Relaxed structures from a DFT study of NH2 adsorbed on Ir(111) precovered with 13.6 F per nm²

They can include metastable forms and reference structures, such as a clean host or a free molecule. Learned potentials proposed many of the starting structures, and made any amorphous part.

A slab (F14H2Ir96N), relaxed in rev-vdW-DF2 with the first 64 atoms held:
113
Lattice="10.9144 0 0 -5.4572 9.4522 0 0 0 27.5" pbc="T T F"
Ir 1.364 0.788 6
Ir 4.093 0.788 6
Ir 6.822 0.788 6
Ir 9.55 0.788 6
Ir 0 3.151 6
Ir 2.729 3.151 6
Ir 5.457 3.151 6
Ir 8.186 3.151 6
Ir -1.364 5.514 6
Ir 1.364 5.514 6
Ir 4.093 5.514 6
Ir 6.822 5.514 6
Ir -2.729 7.877 6
Ir 0 7.877 6
Ir 2.729 7.877 6
Ir 5.457 7.877 6
Ir 0 0 8.228
Ir 2.729 0 8.228
Ir 5.457 0 8.228
Ir 8.186 0 8.228
Ir -1.364 2.363 8.228
Ir 1.364 2.363 8.228
Ir 4.093 2.363 8.228
Ir 6.822 2.363 8.228
Ir -2.729 4.726 8.228
Ir 0 4.726 8.228
Ir 2.729 4.726 8.228
Ir 5.457 4.726 8.228
Ir -4.093 7.089 8.228
Ir -1.364 7.089 8.228
Ir 1.364 7.089 8.228
Ir 4.093 7.089 8.228
Ir 0 1.575 10.456
Ir 2.729 1.575 10.456
Ir 5.457 1.575 10.456
Ir 8.186 1.575 10.456
Ir -1.364 3.938 10.456
Ir 1.364 3.938 10.456
Ir 4.093 3.938 10.456
Ir 6.822 3.938 10.456
Ir -2.729 6.301 10.456
Ir 0 6.301 10.456
Ir 2.729 6.301 10.456
Ir 5.457 6.301 10.456
Ir -4.093 8.665 10.456
Ir -1.364 8.665 10.456
Ir 1.364 8.665 10.456
Ir 4.093 8.665 10.456
Ir 1.364 0.788 12.684
Ir 4.093 0.788 12.684
Ir 6.822 0.788 12.684
Ir 9.55 0.788 12.684
Ir 0 3.151 12.684
Ir 2.729 3.151 12.684
Ir 5.457 3.151 12.684
Ir 8.186 3.151 12.684
Ir -1.364 5.514 12.684
Ir 1.364 5.514 12.684
Ir 4.093 5.514 12.684
Ir 6.822 5.514 12.684
Ir -2.729 7.877 12.684
Ir 0 7.877 12.684
Ir 2.729 7.877 12.684
Ir 5.457 7.877 12.684
Ir 2.729 0 14.946
Ir -1.36 2.375 14.887
Ir 1.372 2.353 14.937
Ir 6.823 2.356 14.937
Ir 0.016 4.728 14.935
Ir 2.735 4.709 14.948
Ir 5.463 4.71 14.947
Ir 8.181 4.73 14.934
Ir -4.089 7.085 14.944
Ir -1.358 7.09 14.943
Ir 1.372 7.084 14.943
Ir 4.1 7.064 14.931
Ir -5.452 9.442 14.922
Ir 2.736 9.439 14.924
Ir 0.011 9.451 14.946
Ir 4.099 2.35 14.957
Ir -0.054 1.582 17.121
Ir 2.701 1.567 17.101
Ir 5.5 1.563 17.102
Ir 8.255 1.578 17.118
Ir 1.356 3.911 17.096
Ir 4.102 3.918 17.1
Ir 6.845 3.911 17.094
Ir -1.36 3.981 17.065
Ir -2.729 6.31 17.086
Ir 0.016 6.309 17.087
Ir 2.732 6.279 17.091
Ir 5.469 6.279 17.09
Ir 4.103 8.608 17.06
Ir -4.104 8.68 17.095
Ir -1.359 8.671 17.093
Ir 1.39 8.678 17.095
N 9.558 1.561 18.732
F 2.704 1.57 18.999
F 5.508 1.566 18.999
F 1.338 3.89 18.997
F 4.106 3.913 18.99
F 6.869 3.894 18.995
F -1.356 4.093 18.998
F -2.731 6.329 18.976
F 0.025 6.33 18.977
F 2.725 6.255 18.981
F 5.485 6.256 18.98
F 4.107 8.485 18.99
F -4.126 8.693 18.996
F -1.354 8.672 18.984
F 1.425 8.696 18.995
H 9.559 0.689 19.293
H -1.36 2.439 19.287

A slab (F14H2Ir96N), relaxed in rev-vdW-DF2 with the first 64 atoms held:
113
Lattice="10.9144 0 0 -5.4572 9.4522 0 0 0 27.5" pbc="T T F"
Ir 1.364 0.788 6
Ir 4.093 0.788 6
Ir 6.822 0.788 6
Ir 9.55 0.788 6
Ir 0 3.151 6
Ir 2.729 3.151 6
Ir 5.457 3.151 6
Ir 8.186 3.151 6
Ir -1.364 5.514 6
Ir 1.364 5.514 6
Ir 4.093 5.514 6
Ir 6.822 5.514 6
Ir -2.729 7.877 6
Ir 0 7.877 6
Ir 2.729 7.877 6
Ir 5.457 7.877 6
Ir 0 0 8.228
Ir 2.729 0 8.228
Ir 5.457 0 8.228
Ir 8.186 0 8.228
Ir -1.364 2.363 8.228
Ir 1.364 2.363 8.228
Ir 4.093 2.363 8.228
Ir 6.822 2.363 8.228
Ir -2.729 4.726 8.228
Ir 0 4.726 8.228
Ir 2.729 4.726 8.228
Ir 5.457 4.726 8.228
Ir -4.093 7.089 8.228
Ir -1.364 7.089 8.228
Ir 1.364 7.089 8.228
Ir 4.093 7.089 8.228
Ir 0 1.575 10.456
Ir 2.729 1.575 10.456
Ir 5.457 1.575 10.456
Ir 8.186 1.575 10.456
Ir -1.364 3.938 10.456
Ir 1.364 3.938 10.456
Ir 4.093 3.938 10.456
Ir 6.822 3.938 10.456
Ir -2.729 6.301 10.456
Ir 0 6.301 10.456
Ir 2.729 6.301 10.456
Ir 5.457 6.301 10.456
Ir -4.093 8.665 10.456
Ir -1.364 8.665 10.456
Ir 1.364 8.665 10.456
Ir 4.093 8.665 10.456
Ir 1.364 0.788 12.684
Ir 4.093 0.788 12.684
Ir 6.822 0.788 12.684
Ir 9.55 0.788 12.684
Ir 0 3.151 12.684
Ir 2.729 3.151 12.684
Ir 5.457 3.151 12.684
Ir 8.186 3.151 12.684
Ir -1.364 5.514 12.684
Ir 1.364 5.514 12.684
Ir 4.093 5.514 12.684
Ir 6.822 5.514 12.684
Ir -2.729 7.877 12.684
Ir 0 7.877 12.684
Ir 2.729 7.877 12.684
Ir 5.457 7.877 12.684
Ir 1.388 2.368 14.912
Ir 4.107 2.357 14.945
Ir 6.823 2.358 14.944
Ir 9.542 2.368 14.909
Ir -2.729 4.73 14.944
Ir 0.008 4.724 14.939
Ir 2.74 4.728 14.943
Ir 5.466 4.723 14.938
Ir -4.083 7.079 14.934
Ir -1.358 7.086 14.946
Ir 1.374 7.087 14.944
Ir 4.104 7.077 14.938
Ir -2.719 9.447 14.94
Ir 0.008 9.449 14.946
Ir 2.735 9.443 14.938
Ir 5.465 9.429 14.912
Ir 0.01 1.569 17.029
Ir 2.717 1.571 17.091
Ir 5.468 1.57 17.095
Ir 8.22 1.57 17.085
Ir -1.345 3.914 17.087
Ir 1.367 3.916 17.091
Ir 4.102 3.93 17.093
Ir 6.837 3.931 17.096
Ir -2.719 6.295 17.096
Ir 0.009 6.29 17.089
Ir 2.741 6.292 17.092
Ir -4.095 8.678 17.087
Ir -1.36 8.661 17.091
Ir 1.38 8.66 17.092
Ir 4.117 8.675 17.092
Ir 5.458 6.305 17.177
F 2.694 1.569 18.991
F 5.475 1.566 18.986
F 8.253 1.567 18.986
F -1.328 3.888 18.987
F 1.355 3.888 18.991
F 4.106 3.923 19.012
F 6.837 3.931 19.001
F -2.723 6.297 19.001
F 0.015 6.287 18.982
F 2.751 6.292 18.999
N 5.469 6.301 19.049
F -4.099 8.695 19.015
F -1.355 8.659 18.983
F 1.385 8.659 18.983
F 4.14 8.694 19.006
H 5.029 5.53 19.578
H 5.902 7.077 19.577

A slab (F14H2Ir96N), relaxed in rev-vdW-DF2 with the first 64 atoms held:
113
Lattice="10.9144 0 0 -5.4572 9.4522 0 0 0 27.5" pbc="T T F"
Ir 1.364 0.788 6
Ir 4.093 0.788 6
Ir 6.822 0.788 6
Ir 9.55 0.788 6
Ir 0 3.151 6
Ir 2.729 3.151 6
Ir 5.457 3.151 6
Ir 8.186 3.151 6
Ir -1.364 5.514 6
Ir 1.364 5.514 6
Ir 4.093 5.514 6
Ir 6.822 5.514 6
Ir -2.729 7.877 6
Ir 0 7.877 6
Ir 2.729 7.877 6
Ir 5.457 7.877 6
Ir 0 0 8.228
Ir 2.729 0 8.228
Ir 5.457 0 8.228
Ir 8.186 0 8.228
Ir -1.364 2.363 8.228
Ir 1.364 2.363 8.228
Ir 4.093 2.363 8.228
Ir 6.822 2.363 8.228
Ir -2.729 4.726 8.228
Ir 0 4.726 8.228
Ir 2.729 4.726 8.228
Ir 5.457 4.726 8.228
Ir -4.093 7.089 8.228
Ir -1.364 7.089 8.228
Ir 1.364 7.089 8.228
Ir 4.093 7.089 8.228
Ir 0 1.575 10.456
Ir 2.729 1.575 10.456
Ir 5.457 1.575 10.456
Ir 8.186 1.575 10.456
Ir -1.364 3.938 10.456
Ir 1.364 3.938 10.456
Ir 4.093 3.938 10.456
Ir 6.822 3.938 10.456
Ir -2.729 6.301 10.456
Ir 0 6.301 10.456
Ir 2.729 6.301 10.456
Ir 5.457 6.301 10.456
Ir -4.093 8.665 10.456
Ir -1.364 8.665 10.456
Ir 1.364 8.665 10.456
Ir 4.093 8.665 10.456
Ir 1.364 0.788 12.684
Ir 4.093 0.788 12.684
Ir 6.822 0.788 12.684
Ir 9.55 0.788 12.684
Ir 0 3.151 12.684
Ir 2.729 3.151 12.684
Ir 5.457 3.151 12.684
Ir 8.186 3.151 12.684
Ir -1.364 5.514 12.684
Ir 1.364 5.514 12.684
Ir 4.093 5.514 12.684
Ir 6.822 5.514 12.684
Ir -2.729 7.877 12.684
Ir 0 7.877 12.684
Ir 2.729 7.877 12.684
Ir 5.457 7.877 12.684
Ir 1.377 2.362 14.922
Ir 4.099 2.36 14.943
Ir 6.817 2.363 14.934
Ir 9.543 2.353 14.887
Ir -2.721 4.727 14.938
Ir 0.016 4.724 14.924
Ir 2.754 4.731 14.931
Ir 5.475 4.727 14.947
Ir -1.356 7.078 14.946
Ir 1.373 7.084 14.942
Ir 4.111 7.09 14.948
Ir -5.444 9.449 14.938
Ir -2.727 9.45 14.946
Ir 0.003 9.444 14.943
Ir 2.736 9.435 14.935
Ir -4.078 7.089 14.957
Ir 8.152 1.548 17.065
Ir -0.032 1.617 17.12
Ir 2.711 1.575 17.095
Ir 5.451 1.569 17.085
Ir -1.331 3.875 17.119
Ir 4.119 3.937 17.089
Ir 6.857 3.93 17.094
Ir 1.419 3.955 17.06
Ir -2.696 6.268 17.101
Ir 0.003 6.271 17.095
Ir 2.75 6.308 17.09
Ir 5.48 6.301 17.1
Ir 1.367 8.645 17.086
Ir -4.099 8.691 17.101
Ir -1.367 8.655 17.093
Ir 4.113 8.682 17.096
N -0.666 2.755 18.733
F 8.057 1.487 18.998
F 2.689 1.588 18.995
F 5.433 1.561 18.976
F 4.148 3.934 18.98
F 6.884 3.917 18.995
F 1.529 4.012 18.99
F 0.004 6.231 18.995
F -2.695 6.261 18.999
F 2.768 6.325 18.981
F 5.486 6.299 18.989
F -1.364 8.649 18.983
F 1.353 8.626 18.976
F -4.099 8.686 18.999
F 4.122 8.708 18.997
H 9.488 2.318 19.288
H 0.091 3.189 19.293
